Relaxed structures from a DFT study of interstitial B at the metastable form of the coincidence interface of Al-terminated θ-CuAl2(001) with N-terminated WC-type TaN(0001)

They can include metastable forms and reference structures, such as a clean host or a free molecule. Learned potentials proposed many of the starting structures, and made any amorphous part.

A periodic cell (Al70BCu35N60Ta45), relaxed in r2SCAN with the first 48 atoms held:
211
Lattice="6.0007 6.0007 0 -12.0015 6.0007 0 1.5466 -1.2578 23.6513" pbc="T T T"
Al -7.892 7.924 0.047
Al -6.105 5.568 0.12
Cu -2.652 1.959 0.206
Cu -4.352 3.866 0.343
Cu -5.018 10.538 0.312
Cu 1.978 3.51 0.372
Ta -8.828 6.54 19.531
Ta 0.406 1.334 19.592
Ta -2.414 2.139 19.618
Ta -5.202 2.934 19.637
Ta 2.379 3.336 19.554
Ta -8.042 3.743 19.617
Ta -0.398 4.147 19.63
Ta 4.409 5.306 19.619
Ta -6.038 5.78 19.596
Ta 1.585 6.112 19.632
Ta -4.007 7.711 19.58
Ta -6.847 8.548 19.637
Ta -4.772 10.523 19.595
Ta -3.206 4.921 19.688
Ta -1.187 6.921 19.667
N 3.502 2.132 20.94
N -4.922 4.561 20.943
N -5.625 7.399 20.919
N 1.612 0.13 20.959
N -1.195 0.928 21.035
N -3.982 1.686 20.997
N 0.813 2.938 20.982
N -1.954 3.702 20.976
N 5.672 4.163 21.024
N 2.797 4.888 21.023
N -7.68 5.395 20.961
N 0.007 5.747 20.972
N -2.795 6.582 20.977
N -3.623 9.255 21.001
N -0.79 8.56 21.191
Al 0.096 -0.261 22.008
Al -0.747 2.615 22.022
Al -6.528 4.344 21.976
Al 3.145 6.457 22.017
Al -2.45 8.074 22.05
Al -5.279 8.895 21.996
Al 3.174 0.556 22.096
Al 2.391 3.307 22.133
Cu -4.434 6.116 22.146
Al 0.831 8.003 22.429
Cu -2.296 4.646 22.769
Al 0.194 5.395 22.819
Cu -0.266 2.592 0.23
Cu 0.561 7.716 0.598
Cu 4.316 4.408 0.678
Cu -1.982 4.691 0.66
Cu -8.533 5.181 0.691
Cu -5.416 7.994 0.736
Al -10.387 6.833 1.025
Al 2.255 5.926 1.342
Al -3.297 8.949 1.633
Al -3.931 6.073 1.696
Al -1.107 0.731 1.787
Al -1.326 6.963 2.022
Al 0.114 4.265 2.123
Al -5.973 3.834 2.23
Al -3.132 2.751 2.318
Al -7.197 6.737 2.296
Al -8.935 8.741 2.41
Al -6.011 9.905 2.405
Cu 0.762 1.929 3.053
Cu -8.142 4.621 3.097
Cu -2.18 4.872 3.11
Cu 3.852 4.879 3.148
Cu 0.795 7.644 3.137
Cu -5.124 7.73 3.185
Al -9.296 6.727 4.212
Al -1.252 2.752 4.358
Al 5.859 5.803 4.368
Al -3.141 6.848 4.393
Al 2.812 6.781 4.37
Al -4.183 9.812 4.372
Al -4.287 3.814 4.461
Al 1.665 3.871 4.508
Al -6.109 5.691 4.489
Al -0.185 5.79 4.493
Al -7.285 8.648 4.526
Al -1.22 8.694 4.464
Cu -8.211 4.799 5.489
Cu -2.24 4.817 5.508
Cu 3.77 4.728 5.573
Cu -5.18 7.832 5.573
Cu 0.694 1.777 5.682
Cu 0.806 7.762 5.67
Al -1.452 0.807 6.574
Al -10.247 5.741 6.566
Al 2.812 2.634 6.673
Al -3.158 2.868 6.683
Al -0.21 3.973 6.655
Al -4.261 5.757 6.697
Al -6.233 3.851 6.762
Al -7.22 6.832 6.765
Al -1.26 6.811 6.814
Al -3.17 8.783 6.771
Al -6.322 9.855 6.829
Al 1.903 5.68 6.878
Cu -8.314 4.826 7.936
Cu -2.174 4.767 8.002
Cu -5.181 7.866 8.003
Al 0.266 1.928 8.228
Al 0.944 7.828 8.236
Cu -4.412 4.117 8.714
Cu -2.371 2.036 8.934
Al -4.928 10.664 8.93
Al 4.349 5.51 9.013
Al -8.962 6.901 8.992
Al 2.343 3.595 9.087
Al -6.233 5.794 9.089
Al -3.39 6.561 9.103
Cu -6.805 3.235 9.203
Cu -7.056 8.86 9.202
Cu -0.23 4.112 9.275
Cu -0.916 6.621 9.325
Cu -3.284 9.01 9.336
Cu 1.809 5.97 9.366
B 0.944 0.686 9.71
Al -0.898 2.596 11.178
Al -9.194 4.876 11.217
Al -7.216 6.963 11.228
Al -2.249 8.007 11.226
Al -5.172 8.919 11.172
Al 1.954 1.726 11.303
Al 4.003 3.746 11.264
Al -6.337 4.139 11.342
Al 1.197 4.536 11.304
Al -1.56 5.253 11.267
Al 5.976 5.768 11.32
Al 3.157 6.613 11.273
Al 0.498 7.284 11.255
Al -4.416 6.054 11.364
N -1.199 0.951 12.319
N 0.803 2.909 12.342
N -7.621 5.317 12.318
N -5.591 7.352 12.296
N -8.403 8.121 12.332
N -6.38 10.134 12.327
N -1.935 3.745 12.392
N -4.854 4.574 12.421
N 2.826 4.911 12.365
N 0.021 5.714 12.395
N -10.37 6.09 12.392
N -2.773 6.509 12.36
N 1.989 7.668 12.407
N -0.767 8.501 12.357
N -3.59 9.311 12.374
Ta 0.397 1.328 13.812
Ta -2.411 2.148 13.775
Ta -5.176 2.924 13.79
Ta 2.409 3.321 13.818
Ta -0.39 4.12 13.828
Ta -3.195 4.907 13.789
Ta 4.403 5.333 13.816
Ta -6.009 5.736 13.818
Ta 1.611 6.117 13.837
Ta -8.798 6.518 13.811
Ta -1.187 6.917 13.835
Ta -3.99 7.727 13.809
Ta -6.793 8.532 13.798
Ta -1.998 9.716 13.813
Ta -4.792 10.519 13.815
N 1.597 0.123 15.243
N -1.208 0.935 15.245
N -4.001 1.733 15.25
N 3.604 2.13 15.237
N -2.005 3.731 15.249
N 5.6 4.13 15.244
N -4.802 4.531 15.245
N -7.606 5.321 15.248
N -5.6 7.337 15.244
N -3.598 9.324 15.248
N 0.799 2.924 15.251
N 2.808 4.928 15.254
N -0.003 5.732 15.274
N -2.8 6.521 15.257
N -0.794 8.528 15.256
Ta 0.393 1.327 16.698
Ta -2.403 2.13 16.71
Ta -5.201 2.929 16.719
Ta 2.399 3.33 16.695
Ta -7.995 3.72 16.71
Ta -0.405 4.13 16.72
Ta -3.202 4.926 16.725
Ta 4.402 5.331 16.709
Ta -6 5.727 16.706
Ta 1.599 6.132 16.723
Ta -8.802 6.525 16.685
Ta -1.199 6.927 16.732
Ta -3.997 7.72 16.705
Ta -6.8 8.53 16.702
Ta -4.801 10.523 16.702
N 1.582 0.132 18.111
N -1.208 0.93 18.133
N 3.592 2.139 18.107
N 0.788 2.928 18.12
N 5.595 4.132 18.138
N 2.803 4.937 18.133
N -7.611 5.331 18.121
N -5.622 7.345 18.121
N -3.602 9.327 18.127
N -4.009 1.738 18.153
N -2.014 3.735 18.159
N -4.809 4.534 18.16
N -0.007 5.738 18.158
N -2.797 6.515 18.161
N -0.804 8.536 18.158

A periodic cell (Al70BCu35N60Ta45), relaxed in r2SCAN with the first 48 atoms held:
211
Lattice="6.0007 6.0007 0 -12.0015 6.0007 0 1.5466 -1.2578 23.6513" pbc="T T T"
Al -7.892 7.924 0.047
Al -6.105 5.568 0.12
Cu -2.652 1.959 0.206
Cu -4.352 3.866 0.343
Cu -5.018 10.538 0.312
Cu 1.978 3.51 0.372
Ta -8.828 6.54 19.531
Ta 0.406 1.334 19.592
Ta -2.414 2.139 19.618
Ta -5.202 2.934 19.637
Ta 2.379 3.336 19.554
Ta -8.042 3.743 19.617
Ta -0.398 4.147 19.63
Ta 4.409 5.306 19.619
Ta -6.038 5.78 19.596
Ta 1.585 6.112 19.632
Ta -4.007 7.711 19.58
Ta -6.847 8.548 19.637
Ta -4.772 10.523 19.595
Ta -3.206 4.921 19.688
Ta -1.187 6.921 19.667
N 3.502 2.132 20.94
N -4.922 4.561 20.943
N -5.625 7.399 20.919
N 1.612 0.13 20.959
N -1.195 0.928 21.035
N -3.982 1.686 20.997
N 0.813 2.938 20.982
N -1.954 3.702 20.976
N 5.672 4.163 21.024
N 2.797 4.888 21.023
N -7.68 5.395 20.961
N 0.007 5.747 20.972
N -2.795 6.582 20.977
N -3.623 9.255 21.001
N -0.79 8.56 21.191
Al 0.096 -0.261 22.008
Al -0.747 2.615 22.022
Al -6.528 4.344 21.976
Al 3.145 6.457 22.017
Al -2.45 8.074 22.05
Al -5.279 8.895 21.996
Al 3.174 0.556 22.096
Al 2.391 3.307 22.133
Cu -4.434 6.116 22.146
Al 0.831 8.003 22.429
Cu -2.296 4.646 22.769
Al 0.194 5.395 22.819
Cu -0.264 2.576 0.203
Cu 0.586 7.702 0.585
Cu 4.323 4.402 0.685
Cu -1.966 4.668 0.652
Cu -8.527 5.156 0.685
Cu -5.378 7.978 0.723
Al -10.363 6.823 1.008
Al 2.278 5.92 1.384
Al -3.898 6.039 1.692
Al -3.251 8.908 1.658
Al -1.072 0.7 1.771
Al -1.274 6.898 2.002
Al 0.145 4.216 2.103
Al -5.921 3.808 2.234
Al -3.087 2.727 2.323
Al -7.177 6.739 2.291
Al -8.908 8.732 2.405
Al -5.993 9.86 2.398
Cu 0.808 1.891 3.036
Cu -8.103 4.617 3.088
Cu -2.123 4.827 3.101
Cu 0.861 7.566 3.104
Cu 3.9 4.848 3.184
Cu -5.088 7.688 3.168
Al -9.23 6.693 4.247
Al -3.087 6.793 4.339
Al -4.154 9.777 4.346
Al -1.175 2.713 4.354
Al 5.912 5.745 4.401
Al 2.897 6.761 4.408
Al -1.173 8.652 4.37
Al -4.245 3.757 4.462
Al 1.765 3.833 4.544
Al -6.083 5.639 4.468
Al -0.102 5.684 4.455
Al -7.238 8.629 4.525
Cu -8.197 4.747 5.506
Cu -2.179 4.727 5.495
Cu 0.819 1.72 5.574
Cu 3.867 4.742 5.64
Cu -5.129 7.744 5.554
Cu 0.849 7.681 5.626
Al -3.153 8.707 6.642
Al -1.224 0.819 6.71
Al 2.89 2.594 6.702
Al -3.103 2.753 6.669
Al -6.215 3.756 6.738
Al -4.234 5.647 6.684
Al -10.211 5.774 6.707
Al -1.223 6.628 6.652
Al -0.139 3.637 6.82
Al -7.164 6.756 6.772
Al -6.219 9.781 6.81
Al 1.912 5.591 6.874
Cu -8.246 4.736 7.966
Cu -2.116 4.662 7.976
Cu -5.122 7.812 7.987
B -1.592 8.171 7.991
Al 0.905 7.763 8.186
Cu -4.321 4.013 8.692
Cu -2.236 2.004 8.924
Al 0.342 1.437 8.962
Al 4.271 5.372 8.99
Al -8.882 6.848 9.011
Al -4.924 10.568 8.972
Al 2.251 3.482 9.092
Al -6.128 5.775 9.112
Al -3.377 6.438 9.099
Cu -7.045 8.789 9.181
Cu -6.642 3.3 9.315
Cu -0.252 3.977 9.324
Cu -0.948 6.61 9.324
Cu -3.175 8.871 9.274
Cu 1.776 5.92 9.353
Al -9.207 4.907 11.184
Al 5.96 5.772 11.222
Al -7.212 6.968 11.227
Al 0.484 7.31 11.247
Al -5.183 8.944 11.175
Al 1.961 1.741 11.269
Al -0.89 2.591 11.255
Al 3.997 3.745 11.257
Al 1.178 4.543 11.318
Al -1.566 5.253 11.27
Al 3.141 6.601 11.268
Al -2.296 8.039 11.288
Al -6.345 4.155 11.407
Al -4.425 6.067 11.378
N -1.216 0.945 12.322
N 5.606 4.143 12.325
N -7.634 5.334 12.319
N -10.412 6.127 12.324
N -5.596 7.366 12.305
N -8.406 8.13 12.333
N 0.802 2.919 12.364
N -1.947 3.754 12.406
N -4.857 4.588 12.443
N 2.814 4.914 12.363
N 0.008 5.724 12.4
N -2.787 6.515 12.378
N 1.976 7.674 12.405
N -0.787 8.511 12.388
N -3.605 9.337 12.357
Ta 0.384 1.335 13.808
Ta -2.426 2.153 13.78
Ta -5.187 2.93 13.802
Ta 2.4 3.327 13.819
Ta -8.014 3.731 13.817
Ta -0.399 4.129 13.839
Ta -3.205 4.915 13.802
Ta 4.393 5.341 13.809
Ta -6.02 5.75 13.829
Ta 1.6 6.125 13.838
Ta -8.814 6.532 13.796
Ta -1.198 6.925 13.844
Ta -4.003 7.742 13.814
Ta -6.802 8.543 13.798
Ta -4.81 10.539 13.799
N 1.586 0.133 15.235
N -1.217 0.941 15.244
N 3.595 2.135 15.235
N 5.592 4.138 15.24
N -7.618 5.332 15.247
N -5.608 7.347 15.248
N -3.61 9.337 15.246
N -4.01 1.738 15.254
N 0.792 2.929 15.254
N -2.014 3.736 15.256
N -4.811 4.538 15.253
N 2.8 4.935 15.255
N -0.011 5.739 15.279
N -2.809 6.53 15.263
N -0.804 8.537 15.262
Ta 0.387 1.331 16.697
Ta -2.409 2.134 16.712
Ta -5.207 2.934 16.723
Ta 2.394 3.334 16.695
Ta -8.002 3.727 16.711
Ta -0.41 4.134 16.724
Ta -3.208 4.931 16.73
Ta 4.396 5.336 16.707
Ta -6.007 5.734 16.708
Ta 1.595 6.136 16.724
Ta -8.809 6.531 16.682
Ta -1.205 6.933 16.736
Ta -4.003 7.727 16.707
Ta -6.806 8.536 16.701
Ta -4.807 10.53 16.698
N 1.579 0.135 18.11
N -1.211 0.932 18.133
N 3.588 2.141 18.107
N 0.785 2.93 18.122
N 5.593 4.135 18.137
N 2.8 4.939 18.134
N -7.615 5.334 18.122
N -5.625 7.349 18.122
N -3.606 9.331 18.127
N -4.012 1.74 18.155
N -2.017 3.737 18.162
N -4.813 4.538 18.162
N -0.011 5.74 18.159
N -2.801 6.518 18.163
N -0.807 8.54 18.16

A slab (Al70BCu35N60Ta45), relaxed in r2SCAN with the first 48 atoms held:
211
Lattice="6.0007 6.0007 0 -12.0015 6.0007 0 0 0 35.68" pbc="T T F"
Ta 0.406 1.334 13.439
Ta 2.379 3.336 13.401
Ta -6.038 5.78 13.444
Ta -8.828 6.54 13.379
Ta -4.007 7.711 13.428
Ta -4.772 10.523 13.443
Ta -2.414 2.139 13.466
Ta -5.202 2.934 13.484
Ta -0.398 4.147 13.478
Ta -3.206 4.921 13.535
Ta 4.409 5.306 13.467
Ta 1.585 6.112 13.48
Ta -1.187 6.921 13.515
Ta -6.847 8.548 13.485
Ta -2.041 9.744 13.464
N 0.813 2.938 14.83
N -1.954 3.702 14.824
N -4.922 4.561 14.791
N -7.68 5.395 14.809
N 0.007 5.747 14.82
N -10.389 6.131 14.807
N -2.795 6.582 14.825
N -5.625 7.399 14.766
N 2.019 7.687 14.844
N -8.499 8.133 14.788
N -3.623 9.255 14.849
N -1.195 0.928 14.883
N 2.797 4.888 14.87
N -6.329 10.164 14.871
N -0.79 8.56 15.039
Al -6.528 4.344 15.823
Al -5.279 8.895 15.844
Al -0.747 2.615 15.869
Al 3.145 6.457 15.865
Al -8.827 6.557 15.943
Al -2.45 8.074 15.897
Al -5.905 11.74 15.856
Al 2.391 3.307 15.981
Cu -4.434 6.116 15.994
Al 0.831 8.003 16.276
Cu -2.296 4.646 16.617
Al 0.194 5.395 16.667
Al -6.345 6.666 17.546
Al -4.558 4.31 17.619
Cu -1.106 0.701 17.705
Cu -2.805 2.608 17.842
Cu -3.472 9.281 17.811
Cu -8.476 8.254 17.87
B 0.355 7.371 6.033
N -0.004 5.982 6.377
N 1.744 7.729 6.377
N -0.668 8.394 6.375
N -1.32 1.004 6.495
N 0.72 3.044 6.49
N -2.09 3.815 6.492
N 2.732 4.996 6.527
N -7.672 5.333 6.506
N -10.485 6.206 6.509
N -5.668 7.394 6.51
N -8.465 8.173 6.497
N -3.608 9.4 6.511
N -6.448 10.193 6.505
N -4.875 4.571 6.55
N -2.845 6.602 6.552
Ta 0.338 1.386 7.532
Ta -8.814 6.525 7.541
Ta -2.488 2.172 7.57
Ta 2.364 3.339 7.553
Ta -0.448 4.211 7.568
Ta -3.223 4.947 7.601
Ta 4.384 5.361 7.564
Ta -6.037 5.758 7.571
Ta -4.035 7.762 7.572
Ta -6.84 8.564 7.568
Ta -1.935 9.659 7.583
Ta -4.803 10.537 7.553
Ta -5.198 3.034 7.706
Ta 1.628 6.097 7.667
Ta -1.309 6.922 7.707
N -1.212 0.935 9.126
N 0.785 2.935 9.12
N -2.002 3.726 9.137
N -7.611 5.319 9.12
N -0.018 5.733 9.149
N -10.409 6.126 9.117
N -5.608 7.332 9.139
N 1.992 7.743 9.149
N -8.406 8.132 9.119
N -3.597 9.332 9.125
N -6.406 10.13 9.128
N -4.804 4.543 9.199
N 2.795 4.936 9.15
N -2.816 6.525 9.201
N -0.815 8.538 9.159
Ta 0.389 1.33 10.529
Ta 2.391 3.33 10.533
Ta -8.812 6.529 10.52
Ta -6.809 8.533 10.546
Ta -4.808 10.531 10.537
Ta -2.404 2.131 10.558
Ta -5.208 2.931 10.595
Ta -0.409 4.128 10.555
Ta -3.206 4.927 10.598
Ta 4.398 5.332 10.552
Ta -6.011 5.735 10.558
Ta 1.593 6.134 10.574
Ta -1.205 6.931 10.599
Ta -4.009 7.729 10.558
Ta -2.009 9.732 10.555
N -1.21 0.93 11.988
N 0.785 2.931 11.973
N -2.012 3.734 12.02
N -4.814 4.541 12.028
N 2.801 4.937 11.99
N -7.617 5.332 11.98
N -0.01 5.738 12.019
N -10.423 6.135 11.965
N -2.802 6.518 12.027
N -5.627 7.35 11.982
N 1.99 7.738 12.018
N -8.415 8.141 11.962
N -0.811 8.54 12.027
N -3.606 9.332 11.986
N -6.408 10.136 11.995
Cu 1.271 1.34 17.721
Cu 2.11 6.446 18.09
Cu -0.432 3.441 18.181
Cu -6.977 3.91 18.22
Cu -3.822 6.727 18.236
Cu -6.105 9.141 18.188
Al -8.836 5.574 18.511
Al 3.82 4.665 18.899
Al -2.374 4.767 19.24
Al -1.721 7.69 19.209
Al -5.538 11.48 19.315
Al 1.674 2.987 19.613
Al 0.25 5.694 19.553
Al -4.453 2.56 19.729
Al -1.523 1.542 19.813
Al -5.618 5.469 19.813
Al -7.355 7.468 19.893
Al -4.384 8.653 19.916
Cu 2.404 6.384 20.609
Cu -9.631 6.651 20.572
Cu -6.586 3.385 20.685
Cu -0.574 3.611 20.678
Cu -3.52 6.441 20.701
Cu -6.533 9.597 20.666
Al 4.493 5.573 21.81
Al 0.401 1.521 21.906
Al -7.652 5.462 21.872
Al -8.692 8.622 21.941
Al -4.501 10.515 21.922
Al -2.68 2.562 21.967
Al -4.543 4.38 22.007
Al 1.392 4.514 21.985
Al -1.53 5.559 21.95
Al -5.644 7.386 21.953
Al 0.37 7.424 21.974
Al -2.611 8.51 21.951
Cu -6.661 3.463 23.126
Cu -0.595 3.521 23.115
Cu -9.602 6.503 23.131
Cu -3.569 6.467 23.109
Cu 2.386 6.495 23.14
Cu -6.572 9.539 23.133
Al 3.321 4.407 23.989
Al -7.508 7.411 24.067
Al -5.717 11.67 24.125
Al -1.628 1.562 24.168
Al -5.666 5.485 24.208
Al -4.6 8.501 24.15
Al -2.683 4.406 24.268
Al 1.446 2.432 24.426
Al -4.631 2.473 24.361
Al -8.757 4.473 24.388
Al 0.373 5.45 24.391
Al -1.578 7.394 24.366
Cu -6.704 3.38 25.57
Cu -0.59 3.405 25.59
Cu -3.665 6.59 25.565
Al 2.624 6.343 25.865
Al -6.66 9.765 25.89
Cu -6.011 7.176 26.139
Cu -0.771 0.828 26.318
Cu 2.867 3.92 26.279
Cu 0.231 7.158 26.273
Cu -2.879 2.789 26.372
Al -4.738 4.553 26.512
Al -10.464 5.735 26.543
Al -1.756 5.356 26.605
Al -8.444 7.643 26.555
Al -4.089 9.005 26.676
Al -7.669 5.154 26.827
Cu 1.164 2.297 26.986
Cu 0.798 4.904 27.162
Cu -2.016 7.785 27.234
Al -0.878 3.256 28.182
Al 4.029 5.362 28.165
Al -3.943 6.592 28.167
Al -0.062 8.88 28.246
Al 1.968 7.11 28.416
Al -6.498 8.016 28.514
Al 0.217 0.861 28.791
Al 2.801 3.071 28.754
Al -3.491 3.862 28.756
Al -0.589 6.212 28.823
Al -5.126 10.317 28.896
Al -8.965 6.346 28.979
Al -2.539 9.628 28.976
Al -6.192 5.362 29.147

A slab (Al70BCu35N60Ta45), relaxed in r2SCAN with the first 48 atoms held:
211
Lattice="6.0007 6.0007 0 -12.0015 6.0007 0 0 0 35.68" pbc="T T F"
Ta 0.406 1.334 13.439
Ta 2.379 3.336 13.401
Ta -6.038 5.78 13.444
Ta -8.828 6.54 13.379
Ta -4.007 7.711 13.428
Ta -4.772 10.523 13.443
Ta -2.414 2.139 13.466
Ta -5.202 2.934 13.484
Ta -0.398 4.147 13.478
Ta -3.206 4.921 13.535
Ta 4.409 5.306 13.467
Ta 1.585 6.112 13.48
Ta -1.187 6.921 13.515
Ta -6.847 8.548 13.485
Ta -2.041 9.744 13.464
N 0.813 2.938 14.83
N -1.954 3.702 14.824
N -4.922 4.561 14.791
N -7.68 5.395 14.809
N 0.007 5.747 14.82
N -10.389 6.131 14.807
N -2.795 6.582 14.825
N -5.625 7.399 14.766
N 2.019 7.687 14.844
N -8.499 8.133 14.788
N -3.623 9.255 14.849
N -1.195 0.928 14.883
N 2.797 4.888 14.87
N -6.329 10.164 14.871
N -0.79 8.56 15.039
Al -6.528 4.344 15.823
Al -5.279 8.895 15.844
Al -0.747 2.615 15.869
Al 3.145 6.457 15.865
Al -8.827 6.557 15.943
Al -2.45 8.074 15.897
Al -5.905 11.74 15.856
Al 2.391 3.307 15.981
Cu -4.434 6.116 15.994
Al 0.831 8.003 16.276
Cu -2.296 4.646 16.617
Al 0.194 5.395 16.667
Al -6.345 6.666 17.546
Al -4.558 4.31 17.619
Cu -1.106 0.701 17.705
Cu -2.805 2.608 17.842
Cu -3.472 9.281 17.811
Cu -8.476 8.254 17.87
N -1.285 1.008 6.515
N 0.716 3.008 6.51
N -2.081 3.806 6.535
N -4.876 4.602 6.535
N 2.718 5.01 6.513
N -7.678 5.402 6.508
N -0.08 5.806 6.534
N -10.484 6.207 6.499
N -2.877 6.602 6.536
N -5.68 7.405 6.512
N 1.92 7.806 6.534
N -8.482 8.209 6.498
N -0.876 8.601 6.533
N -3.679 9.405 6.512
N -6.485 10.209 6.506
Ta 0.368 1.355 7.565
Ta -2.43 2.154 7.592
Ta -5.227 2.951 7.6
Ta 2.369 3.357 7.561
Ta -0.429 4.154 7.59
Ta -3.226 4.951 7.605
Ta 4.369 5.357 7.573
Ta -6.029 5.753 7.578
Ta 1.571 6.155 7.591
Ta -8.831 6.555 7.553
Ta -1.226 6.951 7.603
Ta -4.029 7.754 7.579
Ta -6.83 8.556 7.566
Ta -2.028 9.753 7.578
Ta -4.831 10.555 7.564
N -1.212 0.933 9.141
N 0.786 2.936 9.135
N 2.791 4.938 9.14
N -7.603 5.324 9.136
N -10.412 6.129 9.124
N -5.606 7.33 9.14
N -8.407 8.135 9.125
N -3.603 9.326 9.14
N -6.409 10.132 9.134
N -2.01 3.734 9.162
N -4.803 4.528 9.164
N -0.008 5.734 9.162
N -2.801 6.525 9.165
N 1.991 7.733 9.161
N -0.803 8.526 9.162
Ta 0.388 1.331 10.542
Ta 2.391 3.334 10.535
Ta -8.81 6.53 10.525
Ta -6.809 8.534 10.547
Ta -4.809 10.529 10.542
Ta -2.409 2.132 10.571
Ta -5.208 2.931 10.581
Ta -0.41 4.133 10.568
Ta -3.208 4.929 10.589
Ta 4.394 5.333 10.554
Ta -6.007 5.731 10.555
Ta 1.593 6.134 10.57
Ta -1.205 6.93 10.585
Ta -4.006 7.725 10.554
Ta -2.004 9.727 10.557
N -1.21 0.93 11.993
N 0.785 2.931 11.978
N -2.016 3.737 12.025
N -4.814 4.538 12.026
N 2.799 4.939 11.992
N -7.615 5.333 11.98
N -0.01 5.74 12.019
N -10.423 6.135 11.968
N -2.799 6.518 12.026
N -5.626 7.348 11.982
N 1.987 7.739 12.018
N -8.414 8.142 11.964
N -0.809 8.538 12.023
N -3.607 9.33 11.986
N -6.409 10.135 11.997
Cu 1.273 1.342 17.738
Cu 2.113 6.453 18.086
Cu -0.433 3.441 18.162
Cu -6.971 3.892 18.217
Cu -3.82 6.732 18.234
Cu -6.109 9.136 18.184
Al -8.81 5.575 18.49
Al 3.839 4.677 18.869
Al -2.367 4.799 19.217
Al -1.722 7.687 19.224
Al -5.516 11.448 19.269
Al 0.256 5.711 19.546
Al 1.683 3.056 19.576
Al -4.452 2.595 19.744
Al -1.53 1.514 19.818
Al -5.609 5.459 19.815
Al -7.332 7.468 19.894
Al -4.415 8.613 19.916
Cu -9.63 6.695 20.503
Cu -0.59 3.619 20.623
Cu 2.396 6.406 20.603
Cu -6.598 3.394 20.701
Cu -3.533 6.444 20.716
Cu -6.545 9.607 20.677
Al 0.381 1.521 21.83
Al -7.642 5.458 21.843
Al -1.53 5.588 21.916
Al 4.452 5.569 21.858
Al -8.698 8.666 21.946
Al -4.494 10.507 21.873
Al -2.701 2.57 21.968
Al -4.569 4.41 22.041
Al 1.403 4.544 21.977
Al -5.661 7.367 21.994
Al 0.373 7.451 21.989
Al -2.592 8.512 21.963
Cu -0.619 3.54 23.008
Cu -9.595 6.523 23.012
Cu -3.539 6.479 23.131
Cu 2.424 6.534 23.146
Cu -6.595 9.519 23.14
Cu -6.654 3.506 23.19
Al -7.598 7.415 24.139
Al -4.533 8.515 24.127
Al -5.633 11.649 24.057
Al -1.532 1.551 24.206
Al 1.421 2.468 24.236
Al 3.312 4.437 24.179
Al -4.633 2.517 24.333
Al -2.666 4.412 24.267
Al -8.765 4.513 24.328
Al 0.397 5.591 24.323
Al -5.612 5.47 24.361
Al -1.597 7.542 24.473
Cu -0.559 3.59 25.378
Cu -3.621 6.503 25.579
Cu -6.677 3.549 25.734
Al -6.528 9.674 25.729
Al 2.59 6.446 25.894
Cu -5.925 7.311 26.062
Cu 1.768 4.114 26.198
Cu 5.093 6.081 26.174
Cu 0.306 7.308 26.348
Al -1.553 5.492 26.506
Al -7.695 5.649 26.481
Al -8.721 8.144 26.524
Al -4.367 4.16 26.627
Al -10.391 5.658 26.565
Cu 0.723 1.966 26.708
Al -4.091 8.918 26.72
Al -1.734 2.397 27.037
Cu -1.979 7.87 27.194
Al 4.032 4.4 27.983
B 3.675 6.515 28.012
Cu -3.817 2.033 28.05
Cu -0.224 4.053 28.056
Al -3.823 6.483 28.114
Al 1.612 5.666 28.34
Al -6.408 8.116 28.379
Al -0.04 8.756 28.498
Al -0.205 0.715 28.637
Al -2.455 9.924 28.634
Al -6.179 5.442 28.687
Al 1.883 2.901 28.774
Al -2.737 4.115 28.894
Al -8.711 6.604 28.894
Al -5.034 10.374 28.94
Al -1.058 6.256 29.038
